Relaxed structures: P-3m1 CaMg2Sb2(0001) on F-43m GaAs(111)A

3 cells of CaMg2Sb2(0001) on 4 of GaAs(111)A, with [01-10] along [10-1]; the film is strained by −0.8% and −0.8% in the plane and +0.6% along its normal. The learned potential PET-MAD placed the film on the substrate, for up to three pairs of terminations. DFT then relaxed up to 6 Å on each side of the interface, with the rest of the substrate held and the rest of the film rigid, and the same atoms of each slab alone.

The interface (28 As, 9 Ca, 28 Ga, 18 Mg and 18 Sb atoms), relaxed in r2SCAN+rVV10:
101
Lattice="7.9899 0 0 3.9949 6.9194 0 0 0 57.6" pbc="T T F"
Ga 7.988 0.003 6.951
As 3.997 2.302 7.816
As 7.989 2.205 8.241
As 5.909 5.815 8.23
As 10.079 5.814 8.237
Ga 3.997 0.145 8.898
Ga 2.13 3.381 8.893
Ga 5.86 3.387 8.898
Ga 4.004 6.919 9.459
As 5.996 3.461 11.427
As 9.984 3.462 11.423
As 7.991 6.913 11.425
As 3.994 6.918 11.762
Ga 1.998 1.153 12.315
Ga 5.992 1.153 12.315
Ga 3.995 4.613 12.315
Ga 7.99 4.613 12.315
As 1.998 1.153 14.761
As 5.992 1.153 14.761
As 3.995 4.613 14.761
As 7.99 4.613 14.761
Ga 3.995 2.307 15.577
Ga 7.99 2.307 15.577
Ga 5.992 5.766 15.577
Ga 9.987 5.766 15.577
As 3.995 2.307 18.023
As 7.99 2.307 18.023
As 5.992 5.766 18.023
As 9.987 5.766 18.023
Ga 0 0 18.839
Ga 3.995 0 18.839
Ga 1.998 3.46 18.839
Ga 5.992 3.46 18.839
As 0 0 21.285
As 3.995 0 21.285
As 1.998 3.46 21.285
As 5.992 3.46 21.285
Ga 1.998 1.153 22.1
Ga 5.992 1.153 22.1
Ga 3.995 4.613 22.1
Ga 7.99 4.613 22.1
As 2.022 1.058 24.542
As 6.057 1.225 24.542
As 3.907 4.639 24.539
As 8.001 4.61 24.554
Ga 3.99 2.311 25.239
Ga 8.113 2.317 25.396
Ga 5.952 5.645 25.393
Ga 9.922 5.868 25.399
As 3.981 2.312 27.742
As 8.274 2.16 27.834
As 5.739 5.573 27.835
As 9.985 6.086 27.839
Ga 6.203 3.224 28.441
Ga 7.699 6.849 28.428
Ga 10.063 3.761 28.453
Mg 4.007 6.916 29.485
Mg 3.983 2.311 30.476
Mg 7.974 4.62 30.461
Sb 2.634 0.015 31.141
Sb 6.649 2.288 31.139
Sb 10.658 4.626 31.145
Ca 5.301 0.009 32.996
Ca 9.319 2.314 32.996
Ca 5.317 4.602 32.993
Sb 7.977 0 34.814
Sb 3.983 2.307 34.861
Sb 7.978 4.613 34.851
Mg 6.647 2.305 35.782
Mg 10.642 4.612 35.782
Mg 6.647 6.918 35.782
Mg 3.982 2.303 37.753
Mg 7.977 4.609 37.753
Mg 11.972 6.916 37.753
Sb 6.646 2.305 38.694
Sb 10.641 4.611 38.694
Sb 6.646 6.918 38.694
Ca 9.309 2.305 40.559
Ca 5.314 4.611 40.559
Ca 9.309 6.918 40.559
Sb 3.984 2.305 42.422
Sb 7.979 4.612 42.422
Sb 11.974 6.918 42.422
Mg 6.647 2.305 43.362
Mg 10.642 4.612 43.362
Mg 6.647 6.918 43.362
Mg 3.982 2.303 45.333
Mg 7.977 4.609 45.333
Mg 11.972 6.916 45.333
Sb 6.646 2.305 46.273
Sb 10.641 4.611 46.273
Sb 6.646 6.918 46.273
Ca 5.316 -0.001 48.113
Ca 9.311 2.306 48.113
Ca 5.316 4.612 48.113
Sb 7.975 0 50.075
Sb 3.98 2.306 50.075
Sb 7.975 4.613 50.075
Mg 2.647 0.001 50.697
Mg 6.642 2.308 50.697
Mg 10.637 4.614 50.697

The strained slab of P-3m1 CaMg2Sb2(0001) alone (9 Ca, 18 Mg and 18 Sb atoms), relaxed in r2SCAN+rVV10:
45
Lattice="7.9899 0 0 3.9949 6.9194 0 0 0 33.6" pbc="T T F"
Mg 3.977 2.303 6.661
Mg 7.972 4.609 6.661
Mg 11.966 6.916 6.662
Sb 6.641 2.302 7.286
Sb 10.637 4.607 7.286
Sb 6.643 6.915 7.286
Ca 9.307 2.297 9.247
Ca 5.312 4.605 9.247
Ca 9.308 6.91 9.247
Sb 3.979 2.301 11.089
Sb 7.974 4.607 11.09
Sb 11.969 6.914 11.089
Mg 6.644 2.303 12.024
Mg 10.639 4.609 12.024
Mg 6.644 6.916 12.024
Mg 3.979 2.3 13.995
Mg 7.974 4.607 13.995
Mg 11.969 6.913 13.995
Sb 6.643 2.302 14.935
Sb 10.638 4.609 14.935
Sb 6.643 6.915 14.935
Ca 9.306 2.302 16.801
Ca 5.311 4.609 16.801
Ca 9.306 6.915 16.801
Sb 3.981 2.303 18.664
Sb 7.976 4.609 18.664
Sb 11.971 6.916 18.664
Mg 6.644 2.303 19.604
Mg 10.639 4.609 19.604
Mg 6.644 6.916 19.604
Mg 3.979 2.3 21.575
Mg 7.974 4.607 21.575
Mg 11.969 6.913 21.575
Sb 6.643 2.302 22.515
Sb 10.638 4.609 22.515
Sb 6.643 6.915 22.515
Ca 9.308 2.303 24.355
Ca 5.313 4.61 24.355
Ca 9.308 6.916 24.355
Sb 3.977 2.304 26.316
Sb 7.972 4.61 26.316
Sb 11.967 6.917 26.316
Mg 6.638 2.305 26.939
Mg 10.633 4.612 26.939
Mg 6.638 6.918 26.939

The interface (28 As, 9 Ca, 28 Ga, 18 Mg and 18 Sb atoms), relaxed in r2SCAN+rVV10:
101
Lattice="7.9899 0 0 3.9949 6.9194 0 0 0 57.6" pbc="T T F"
As 5.997 5.704 6.549
As 4.051 2.331 6.552
As 7.944 2.33 6.554
Ga 3.59 0.231 7.647
Ga 2.004 2.982 7.647
Ga 5.997 3.459 7.629
Ga 0.418 0.232 7.65
As 5.994 3.458 10.083
As 9.989 3.481 10.057
As 8.008 6.909 10.06
As 11.969 6.908 10.06
Ga 1.998 1.155 10.885
Ga 5.993 1.17 10.881
Ga 4.011 4.605 10.882
Ga 7.975 4.605 10.881
As 1.998 1.153 13.339
As 5.992 1.153 13.339
As 3.995 4.613 13.339
As 7.99 4.613 13.339
Ga 3.995 2.307 14.154
Ga 7.99 2.307 14.154
Ga 5.992 5.766 14.154
Ga 9.987 5.766 14.154
As 3.995 2.307 16.6
As 7.99 2.307 16.6
As 5.992 5.766 16.6
As 9.987 5.766 16.6
Ga 0 0 17.416
Ga 3.995 0 17.416
Ga 1.998 3.46 17.416
Ga 5.992 3.46 17.416
As 0 0 19.862
As 3.995 0 19.862
As 1.998 3.46 19.862
As 5.992 3.46 19.862
Ga 1.998 1.153 20.678
Ga 5.992 1.153 20.678
Ga 3.995 4.613 20.678
Ga 7.99 4.613 20.678
As 1.998 1.153 23.124
As 5.992 1.153 23.124
As 3.995 4.613 23.124
As 7.99 4.613 23.124
Ga 7.983 2.312 23.935
Ga 5.997 5.764 23.944
Ga 9.988 5.76 23.934
Ga 4.002 2.308 23.97
As 7.846 2.237 26.376
As 6.011 5.566 26.393
As 10.067 5.741 26.423
As 4.138 2.366 26.488
Ga 1.934 3.334 26.748
Ga 7.955 6.901 26.744
Ga 4.17 6.866 27.251
Ga 6.122 3.435 27.848
As 7.793 0.74 29.45
Mg 5.904 3.902 30.521
Mg 1.855 1.801 30.697
Mg 9.796 6.412 30.7
Sb 8.518 4.104 31.487
Sb 4.461 1.752 31.557
Sb 4.568 6.235 31.614
Ca 7.15 1.786 33.389
Ca 3.08 4.004 33.407
Ca 7.253 6.398 33.407
Sb 5.812 4.089 35.225
Sb 1.814 1.756 35.273
Sb 9.831 6.385 35.274
Mg 4.488 1.769 36.193
Mg 8.483 4.076 36.193
Mg 4.488 6.382 36.193
Mg 1.823 1.767 38.164
Mg 5.818 4.073 38.164
Mg 9.813 6.38 38.164
Sb 4.487 1.769 39.104
Sb 8.482 4.075 39.104
Sb 4.487 6.381 39.104
Ca 7.15 1.769 40.97
Ca 3.155 4.075 40.97
Ca 7.15 6.382 40.97
Sb 1.825 1.769 42.833
Sb 5.82 4.076 42.833
Sb 9.815 6.382 42.833
Mg 4.488 1.769 43.773
Mg 8.483 4.076 43.773
Mg 4.488 6.382 43.773
Mg 1.823 1.767 45.744
Mg 5.818 4.073 45.744
Mg 9.813 6.38 45.744
Sb 4.487 1.769 46.684
Sb 8.482 4.075 46.684
Sb 4.487 6.381 46.684
Ca 7.152 1.77 48.524
Ca 3.157 4.076 48.524
Ca 7.152 6.383 48.524
Sb 1.821 1.77 50.485
Sb 5.816 4.077 50.485
Sb 9.811 6.383 50.485
Mg 4.483 1.772 51.108
Mg 8.478 4.078 51.108
Mg 4.483 6.385 51.108
